Relaxed crystal structures

CaTa2Ir2 (I4/mmm), relaxed in r2SCAN:
{"group": "I4/mmm", "cell": {"a": 4.429, "c": 10.483}, "sites": [["Ca", "2a", 0, 0, 0], ["Ta", "4d", 0, 0.5, 0.25], ["Ir", "4e", 0, 0, 0.3754]]}

Ta2MoIr (P42/mmc), relaxed in r2SCAN:
{"group": "P4_2/mmc", "cell": {"a": 5.104, "c": 5.043}, "sites": [["Ta", "4k", 0.2511, 0.5, 0.5], ["Mo", "2e", 0, 0, 0.25], ["Ir", "2c", 0, 0.5, 0]]}

CaTa2Ru3 (P-3m1), relaxed in r2SCAN:
{"group": "P-3m1", "cell": {"a": 4.498, "c": 5.62}, "sites": [["Ca", "1a", 0, 0, 0], ["Ta", "2d", "1/3", "2/3", 0.3366], ["Ru", "1b", 0, 0, 0.5], ["Ru", "2d", "1/3", "2/3", 0.8138]]}
